Relaxed surfaces of CuTaN2 (Pna21)

Miller indices refer to the conventional cell with roughly a = 5.7 Å, b = 6.5 Å, c = 5.3 Å. A slab's termination, or an adsorbate's site, needn't be the most stable one. Unless it was free, the lattice is the bulk crystal's, which may come from another functional.

A (100) slab with H added as an adsorbate (8 Cu, 1 H, 16 N and 8 Ta atoms, net moment 1 μB), relaxed in r2SCAN with the first 20 atoms held:
33
Lattice="5.4458 0 0 0 6.4807 0 0 0 25.5259" pbc="T T F"
Cu 1.694 3.086 5.916
N 2.039 1.322 5.993
N 1.539 4.815 6.532
Cu 3.668 1.253 6.81
Ta 1.312 0.089 7.249
N 5.018 0.744 7.96
Ta 2.427 3.985 8.153
N 4.343 3.907 8.331
N 2.099 5.778 9.009
Ta 5.099 2.351 9.142
N 1.541 2.637 9.211
Cu 4.489 5.832 9.222
Cu 2.598 2.504 10.874
Ta 2.394 5.717 10.972
N 4.561 2.328 11.07
N 4.337 5.677 11.214
N 1.614 0.804 11.812
N 1.838 4.153 11.956
Ta 5.117 0.764 12.054
Cu 5.321 3.977 12.152
Cu 1.825 0.591 13.776
N 4.226 3.852 13.857
Ta 2.34 4.089 13.876
N 4.765 0.452 14.004
Ta 5.116 2.343 14.69
N 1.576 2.505 14.658
N 2.209 5.677 15.114
Ta 3.977 6.343 15.725
Cu 0.857 5.18 16.244
N 4.178 1.597 16.419
Cu 4.343 3.311 17.02
N 4.702 5.116 17.211
H 4.834 5.476 18.153

A (100) slab with H added as an adsorbate (8 Cu, 1 H, 16 N and 8 Ta atoms, net moment 1 μB), relaxed in r2SCAN with the first 20 atoms held:
33
Lattice="5.4458 0 0 0 6.4807 0 0 0 25.5259" pbc="T T F"
Cu 1.694 3.086 5.916
N 2.039 1.322 5.993
N 1.539 4.815 6.532
Cu 3.668 1.253 6.81
Ta 1.312 0.089 7.249
N 5.018 0.744 7.96
Ta 2.427 3.985 8.153
N 4.343 3.907 8.331
N 2.099 5.778 9.009
Ta 5.099 2.351 9.142
N 1.541 2.637 9.211
Cu 4.489 5.832 9.222
Cu 2.598 2.504 10.874
Ta 2.394 5.717 10.972
N 4.561 2.328 11.07
N 4.337 5.677 11.214
N 1.614 0.804 11.812
N 1.838 4.153 11.956
Ta 5.117 0.764 12.054
Cu 5.321 3.977 12.152
N 4.172 3.551 13.765
Ta 2.367 4.06 13.873
N 4.929 0.572 13.978
Cu 1.454 0.778 14.478
N 1.464 2.666 14.848
N 2.386 5.699 15.026
Ta 5.068 3.027 15.412
Ta 4.169 6.349 15.588
N 5.197 4.792 16.235
N 4.211 1.591 16.52
Cu 1.681 4.694 16.624
Cu 3.05 2.82 17.303
H 2.171 3.935 17.983

A (100) slab with H added as an adsorbate (8 Cu, 1 H, 16 N and 8 Ta atoms, net moment 1 μB), relaxed in r2SCAN with the first 20 atoms held:
33
Lattice="5.4458 0 0 0 6.4807 0 0 0 25.5259" pbc="T T F"
Cu 1.694 3.086 5.916
N 2.039 1.322 5.993
N 1.539 4.815 6.532
Cu 3.668 1.253 6.81
Ta 1.312 0.089 7.249
N 5.018 0.744 7.96
Ta 2.427 3.985 8.153
N 4.343 3.907 8.331
N 2.099 5.778 9.009
Ta 5.099 2.351 9.142
N 1.541 2.637 9.211
Cu 4.489 5.832 9.222
Cu 2.598 2.504 10.874
Ta 2.394 5.717 10.972
N 4.561 2.328 11.07
N 4.337 5.677 11.214
N 1.614 0.804 11.812
N 1.838 4.153 11.956
Ta 5.117 0.764 12.054
Cu 5.321 3.977 12.152
Cu 2.141 0.856 13.702
N 4.345 3.889 13.846
Ta 2.448 4.119 13.86
N 4.542 0.791 13.971
N 1.68 2.565 14.691
Ta 5.198 2.455 14.799
N 2.245 5.746 14.91
Ta 3.801 0.107 15.963
N 4.379 1.874 16.521
Cu 1.148 5.839 16.477
N 4.884 5.394 16.947
Cu 4.585 3.619 17.037
H 2.369 0.143 17.256

A (100) slab with H added as an adsorbate (8 Cu, 1 H, 16 N and 8 Ta atoms, net moment 1 μB), relaxed in r2SCAN with the first 20 atoms held:
33
Lattice="5.4458 0 0 0 6.4807 0 0 0 25.5259" pbc="T T F"
Cu 1.694 3.086 5.916
N 2.039 1.322 5.993
N 1.539 4.815 6.532
Cu 3.668 1.253 6.81
Ta 1.312 0.089 7.249
N 5.018 0.744 7.96
Ta 2.427 3.985 8.153
N 4.343 3.907 8.331
N 2.099 5.778 9.009
Ta 5.099 2.351 9.142
N 1.541 2.637 9.211
Cu 4.489 5.832 9.222
Cu 2.598 2.504 10.874
Ta 2.394 5.717 10.972
N 4.561 2.328 11.07
N 4.337 5.677 11.214
N 1.614 0.804 11.812
N 1.838 4.153 11.956
Ta 5.117 0.764 12.054
Cu 5.321 3.977 12.152
Cu 1.823 0.559 13.739
N 4.303 3.797 13.817
Ta 2.422 4.042 13.847
N 4.754 0.588 14.028
N 1.687 2.449 14.661
Ta 5.231 2.406 14.788
N 2.2 5.625 15.023
Ta 3.856 6.42 15.742
Cu 0.814 5.263 16.166
N 4.273 1.749 16.61
Cu 4.264 3.575 16.955
N 4.654 5.321 17.03
H 4.857 1.426 17.388

A (100) slab (8 Cu, 16 N and 8 Ta atoms), relaxed in HSE06+D4 with the first 20 atoms held:
32
Lattice="5.4458 0 0 0 6.4807 0 0 0 25.5259" pbc="T T F"
Cu 1.694 3.086 5.916
N 2.039 1.322 5.993
N 1.539 4.815 6.532
Cu 3.668 1.253 6.81
Ta 1.312 0.089 7.249
N 5.018 0.744 7.96
Ta 2.427 3.985 8.153
N 4.343 3.907 8.331
N 2.099 5.778 9.009
Ta 5.099 2.351 9.142
N 1.541 2.637 9.211
Cu 4.489 5.832 9.222
Cu 2.598 2.504 10.874
Ta 2.394 5.717 10.972
N 4.561 2.328 11.07
N 4.337 5.677 11.214
N 1.614 0.804 11.812
N 1.838 4.153 11.956
Ta 5.117 0.764 12.054
Cu 5.321 3.977 12.152
Cu 1.812 0.677 13.792
N 4.254 3.835 13.839
Ta 2.374 4.117 13.872
N 4.81 0.708 13.997
N 1.591 2.606 14.72
Ta 5.131 2.479 14.874
N 2.293 5.717 15.031
Ta 4.024 6.362 15.739
Cu 0.957 5.246 16.22
N 4.246 1.632 16.457
N 4.738 5.129 16.972
Cu 4.372 3.358 17.129

A (100) slab with H added as an adsorbate (8 Cu, 1 H, 16 N and 8 Ta atoms, net moment 1 μB), relaxed in HSE06+D4 with the first 20 atoms held:
33
Lattice="5.4458 0 0 0 6.4807 0 0 0 25.5259" pbc="T T F"
Cu 1.694 3.086 5.916
N 2.039 1.322 5.993
N 1.539 4.815 6.532
Cu 3.668 1.253 6.81
Ta 1.312 0.089 7.249
N 5.018 0.744 7.96
Ta 2.427 3.985 8.153
N 4.343 3.907 8.331
N 2.099 5.778 9.009
Ta 5.099 2.351 9.142
N 1.541 2.637 9.211
Cu 4.489 5.832 9.222
Cu 2.598 2.504 10.874
Ta 2.394 5.717 10.972
N 4.561 2.328 11.07
N 4.337 5.677 11.214
N 1.614 0.804 11.812
N 1.838 4.153 11.956
Ta 5.117 0.764 12.054
Cu 5.321 3.977 12.152
Cu 1.908 0.64 13.758
N 4.204 3.828 13.905
Ta 2.329 4.07 13.866
N 4.732 0.43 13.977
Ta 5.091 2.304 14.685
N 1.534 2.532 14.682
N 2.199 5.656 15.075
Ta 3.963 6.295 15.686
Cu 0.868 5.165 16.24
N 4.154 1.536 16.389
Cu 4.295 3.255 17.029
N 4.686 5.07 17.162
H 4.786 5.459 18.094
